Relaxed structures from a DFT study of B on Si's site at the intrinsic stacking fault on (111) in Si (Fd-3m)

They can include metastable forms, forms that only their symmetry keeps from distorting, and reference structures, such as a clean host or a free molecule. Many lattices were held, and may come from another functional. Learned potentials proposed many of the starting structures, and made any amorphous part.

A periodic cell with the fault and a point defect at one site (1 B and 191 Si atoms), relaxed in r2SCAN:
192
Lattice="11.54 -6.6626 0 0 13.3252 0 0 0 25.1684" pbc="T T T"
Si 0 0.001 0.253
Si 9.663 -3.388 2.342
Si 5.768 -3.329 2.337
B -0.001 0.001 2.332
Si 3.774 -0.01 2.343
Si 7.693 0.001 2.338
Si 1.877 3.276 2.342
Si 5.772 3.334 2.337
Si 9.643 3.4 2.342
Si 0 6.66 2.336
Si 3.847 6.664 2.338
Si 7.766 6.652 2.342
Si 1.897 10.063 2.342
Si 1.703 -0.983 3.027
Si 0 1.968 3.027
Si 9.836 5.679 3.028
Si 7.7 -4.444 3.106
Si 5.736 -1.098 3.11
Si 9.624 -1.144 3.109
Si 3.841 2.219 3.106
Si 7.719 2.246 3.11
Si 1.916 5.519 3.109
Si 5.804 5.564 3.11
Si 0 8.891 3.105
Si 3.821 8.909 3.109
Si 1.895 -1.093 5.397
Si 0 2.19 5.398
Si 9.645 5.569 5.398
Si 7.701 -4.445 5.461
Si 5.765 -1.109 5.462
Si 9.619 -1.114 5.462
Si 3.839 2.217 5.461
Si 7.696 2.226 5.462
Si 1.921 5.549 5.462
Si 5.775 5.553 5.462
Si 0 8.893 5.461
Si 3.844 8.889 5.462
Si 9.628 -5.558 6.245
Si 3.82 -2.204 6.218
Si 7.691 -2.222 6.246
Si 1.912 1.105 6.245
Si 5.769 1.114 6.246
Si 9.62 1.111 6.246
Si 0 4.412 6.218
Si 3.849 4.44 6.246
Si 7.72 4.458 6.218
Si 1.92 7.773 6.246
Si 5.771 7.777 6.246
Si 0 11.118 6.245
Si 9.618 -5.552 8.598
Si 3.835 -2.213 8.58
Si 7.692 -2.22 8.599
Si 1.922 1.111 8.598
Si 5.77 1.112 8.599
Si 9.618 1.11 8.599
Si 0 4.429 8.58
Si 3.848 4.442 8.599
Si 7.705 4.449 8.58
Si 1.923 7.773 8.599
Si 5.77 7.775 8.599
Si 0 11.107 8.598
Si 5.761 -3.325 9.384
Si 9.617 -3.332 9.392
Si 0 0.001 9.397
Si 3.845 0.002 9.392
Si 7.694 0.001 9.394
Si 1.923 3.33 9.392
Si 5.779 3.337 9.384
Si 9.619 3.333 9.392
Si 0 6.653 9.384
Si 3.847 6.663 9.394
Si 7.695 6.664 9.392
Si 1.922 9.996 9.392
Si 5.767 -3.328 11.759
Si 9.617 -3.33 11.764
Si 0 0.001 11.767
Si 3.847 0 11.764
Si 7.693 0.001 11.765
Si 1.923 3.333 11.764
Si 5.773 3.334 11.759
Si 9.616 3.333 11.764
Si 0 6.66 11.759
Si 3.847 6.664 11.765
Si 7.694 6.663 11.764
Si 1.924 9.995 11.764
Si 9.616 -5.551 12.564
Si 3.847 -2.22 12.567
Si 7.692 -2.221 12.562
Si 1.924 1.112 12.564
Si 5.77 1.113 12.562
Si 9.618 1.111 12.562
Si 0 4.443 12.567
Si 3.848 4.442 12.562
Si 7.693 4.443 12.567
Si 1.922 7.773 12.562
Si 5.77 7.776 12.562
Si 0 11.105 12.564
Si 9.616 -5.551 14.936
Si 3.848 -2.22 14.94
Si 7.693 -2.221 14.935
Si 1.924 1.112 14.936
Si 5.769 1.112 14.935
Si 9.618 1.112 14.934
Si 0 4.444 14.94
Si 3.847 4.442 14.935
Si 7.692 4.442 14.94
Si 1.922 7.774 14.934
Si 5.771 7.775 14.934
Si 0 11.105 14.936
Si 5.772 -3.332 15.735
Si 9.616 -3.33 15.732
Si 0 0.001 15.73
Si 3.847 0.002 15.732
Si 7.693 0.001 15.728
Si 1.924 3.332 15.732
Si 5.768 3.331 15.735
Si 9.617 3.332 15.732
Si 0 6.667 15.735
Si 3.847 6.664 15.728
Si 7.693 6.664 15.732
Si 1.923 9.995 15.732
Si 5.775 -3.333 18.092
Si 9.617 -3.331 18.088
Si 0 0.001 18.084
Si 3.845 0.001 18.087
Si 7.693 0.001 18.084
Si 1.923 3.331 18.088
Si 5.765 3.33 18.092
Si 9.617 3.334 18.087
Si 0 6.669 18.092
Si 3.847 6.664 18.083
Si 7.695 6.664 18.088
Si 1.923 9.996 18.087
Si 7.699 -4.444 18.887
Si 1.922 -1.108 18.877
Si 5.77 -1.11 18.874
Si 9.617 -1.109 18.874
Si 0 2.22 18.877
Si 3.84 2.218 18.887
Si 7.693 2.222 18.874
Si 1.923 5.554 18.874
Si 5.77 5.553 18.874
Si 9.618 5.554 18.877
Si 0 8.892 18.887
Si 3.847 8.885 18.874
Si 7.708 -4.449 21.249
Si 1.919 -1.107 21.234
Si 5.77 -1.111 21.229
Si 9.618 -1.109 21.229
Si 0 2.217 21.234
Si 3.832 2.214 21.249
Si 7.692 2.223 21.229
Si 1.922 5.554 21.229
Si 5.77 5.552 21.229
Si 9.621 5.556 21.234
Si 0 8.902 21.249
Si 3.848 8.886 21.229
Si 3.844 -2.218 22.018
Si 7.694 -2.221 22.018
Si 5.768 1.111 22.018
Si 9.617 1.113 22.018
Si 0 4.44 22.017
Si 3.845 4.442 22.018
Si 7.696 4.444 22.018
Si 1.923 7.776 22.018
Si 5.772 7.774 22.018
Si 9.634 -5.561 22.054
Si 1.906 1.102 22.054
Si 0 11.126 22.054
Si 9.666 -5.58 24.42
Si 3.838 -2.215 24.373
Si 7.696 -2.222 24.372
Si 1.874 1.083 24.42
Si 5.766 1.111 24.372
Si 9.617 1.115 24.372
Si 0 4.434 24.372
Si 3.844 4.441 24.372
Si 7.701 4.447 24.372
Si 1.922 7.778 24.372
Si 5.774 7.773 24.372
Si 0 11.162 24.42
Si 5.765 -3.327 25.151
Si 9.615 -3.343 25.159
Si 3.836 0.009 25.159
Si 7.693 0.001 25.153
Si 1.925 3.32 25.159
Si 5.774 3.335 25.151
Si 9.628 3.337 25.159
Si 0 6.658 25.151
Si 3.847 6.664 25.153
Si 7.704 6.672 25.159
Si 1.911 10 25.159

A periodic cell with the fault and a point defect at one site (1 B and 191 Si atoms), relaxed in r2SCAN:
192
Lattice="11.54 -6.6626 0 0 13.3252 0 0 0 25.1684" pbc="T T T"
Si 0.001 0 2.059
Si 5.775 -3.333 2.328
Si 9.628 -3.335 2.32
Si 3.837 -0.007 2.32
Si 7.693 0.002 2.326
Si 1.911 3.327 2.32
Si 5.765 3.33 2.328
Si 9.615 3.345 2.32
Si 0 6.669 2.328
Si 3.846 6.663 2.326
Si 7.703 6.655 2.32
Si 1.925 10.007 2.32
Si 7.701 -4.446 3.107
Si 1.875 -1.082 3.06
Si 5.766 -1.108 3.108
Si 9.617 -1.113 3.108
Si -0.001 2.165 3.06
Si 3.838 2.217 3.107
Si 7.696 2.225 3.108
Si 1.922 5.549 3.108
Si 5.773 5.554 3.108
Si 9.665 5.581 3.06
Si 0 8.893 3.106
Si 3.844 8.887 3.108
Si 1.906 -1.1 5.426
Si 0 2.202 5.426
Si 9.634 5.563 5.426
Si 7.696 -4.442 5.462
Si 5.768 -1.109 5.462
Si 9.617 -1.111 5.462
Si 3.844 2.22 5.461
Si 7.694 2.223 5.462
Si 1.923 5.551 5.462
Si 5.771 5.554 5.462
Si 0 8.887 5.461
Si 3.845 8.885 5.462
Si 9.621 -5.554 6.245
Si 3.832 -2.212 6.231
Si 7.692 -2.221 6.25
Si 1.919 1.109 6.245
Si 5.769 1.113 6.25
Si 9.618 1.111 6.25
Si 0 4.426 6.231
Si 3.847 4.441 6.25
Si 7.708 4.451 6.231
Si 1.922 7.774 6.25
Si 5.77 7.775 6.25
Si 0 11.111 6.245
Si 9.618 -5.552 8.6
Si 3.84 -2.216 8.591
Si 7.693 -2.22 8.604
Si 1.922 1.111 8.6
Si 5.77 1.112 8.604
Si 9.617 1.111 8.604
Si 0 4.436 8.591
Si 3.847 4.442 8.604
Si 7.7 4.446 8.591
Si 1.923 7.774 8.604
Si 5.77 7.774 8.604
Si 0 11.107 8.6
Si 5.765 -3.328 9.392
Si 9.617 -3.332 9.396
Si 0 0.001 9.399
Si 3.845 0.001 9.396
Si 7.693 0.001 9.398
Si 1.922 3.331 9.396
Si 5.775 3.335 9.392
Si 9.617 3.334 9.396
Si 0 6.658 9.392
Si 3.847 6.664 9.398
Si 7.695 6.664 9.396
Si 1.922 9.996 9.396
Si 5.768 -3.329 11.765
Si 9.618 -3.33 11.769
Si 0 0.001 11.77
Si 3.846 0 11.769
Si 7.693 0.001 11.769
Si 1.922 3.333 11.769
Si 5.772 3.333 11.765
Si 9.616 3.333 11.769
Si 0 6.661 11.765
Si 3.847 6.663 11.769
Si 7.694 6.662 11.769
Si 1.924 9.996 11.769
Si 9.616 -5.551 12.568
Si 3.847 -2.22 12.572
Si 7.693 -2.221 12.567
Si 1.924 1.112 12.568
Si 5.77 1.112 12.567
Si 9.618 1.111 12.567
Si 0 4.443 12.572
Si 3.847 4.442 12.567
Si 7.693 4.442 12.572
Si 1.922 7.774 12.567
Si 5.77 7.775 12.567
Si 0 11.105 12.568
Si 9.617 -5.551 14.939
Si 3.849 -2.221 14.946
Si 7.694 -2.221 14.939
Si 1.924 1.111 14.939
Si 5.769 1.111 14.939
Si 9.617 1.111 14.939
Si 0 4.445 14.946
Si 3.847 4.442 14.939
Si 7.691 4.441 14.945
Si 1.923 7.774 14.939
Si 5.771 7.774 14.939
Si 0 11.105 14.939
Si 5.774 -3.333 15.742
Si 9.616 -3.331 15.736
Si 0 0.001 15.733
Si 3.847 0.001 15.736
Si 7.693 0.001 15.733
Si 1.924 3.332 15.736
Si 5.766 3.33 15.741
Si 9.617 3.331 15.736
Si 0 6.668 15.741
Si 3.847 6.663 15.733
Si 7.693 6.664 15.736
Si 1.923 9.994 15.736
Si 5.779 -3.336 18.1
Si 9.618 -3.332 18.091
Si 0 0 18.086
Si 3.845 0 18.092
Si 7.693 0 18.088
Si 1.922 3.331 18.092
Si 5.761 3.327 18.1
Si 9.617 3.334 18.092
Si 0 6.674 18.1
Si 3.847 6.663 18.088
Si 7.695 6.662 18.091
Si 1.923 9.996 18.092
Si 7.705 -4.448 18.898
Si 1.922 -1.109 18.88
Si 5.771 -1.111 18.878
Si 9.618 -1.109 18.878
Si 0 2.22 18.879
Si 3.835 2.215 18.898
Si 7.692 2.221 18.878
Si 1.923 5.554 18.878
Si 5.77 5.551 18.878
Si 9.618 5.554 18.88
Si 0 8.897 18.898
Si 3.848 8.884 18.878
Si 1.912 -1.103 21.234
Si 5.769 -1.113 21.233
Si 9.62 -1.109 21.233
Si 0 2.208 21.234
Si 7.691 2.223 21.233
Si 5.771 5.55 21.233
Si 1.92 5.554 21.233
Si 9.628 5.559 21.234
Si 3.849 8.886 21.233
Si 7.72 -4.456 21.262
Si 3.82 2.206 21.262
Si 0 8.915 21.262
Si 3.839 -2.216 22.018
Si 7.696 -2.224 22.018
Si 5.765 1.111 22.018
Si 9.619 1.116 22.018
Si 0 4.434 22.018
Si 3.844 4.438 22.018
Si 7.701 4.446 22.018
Si 1.921 7.778 22.018
Si 5.775 7.773 22.018
Si 9.644 -5.568 22.081
Si 1.895 1.095 22.082
Si 0 11.138 22.082
Si 3.841 -2.217 24.374
Si 7.72 -2.244 24.37
Si 5.736 1.1 24.37
Si 9.624 1.146 24.37
Si 0 4.436 24.373
Si 3.82 4.418 24.37
Si 7.699 4.446 24.374
Si 1.916 7.808 24.37
Si 5.804 7.763 24.37
Si 9.836 -5.678 24.452
Si 1.703 0.984 24.452
Si 0 11.359 24.452
Si 9.643 -3.399 25.137
Si 5.773 -3.332 25.143
Si 3.774 0.012 25.137
Si 7.693 0.001 25.142
Si 1.896 3.263 25.137
Si 5.767 3.331 25.142
Si 9.663 3.389 25.137
Si 0 6.666 25.142
Si 3.847 6.663 25.142
Si 7.766 6.675 25.137
Si 1.877 10.052 25.137
B -0.001 0.001 25.15
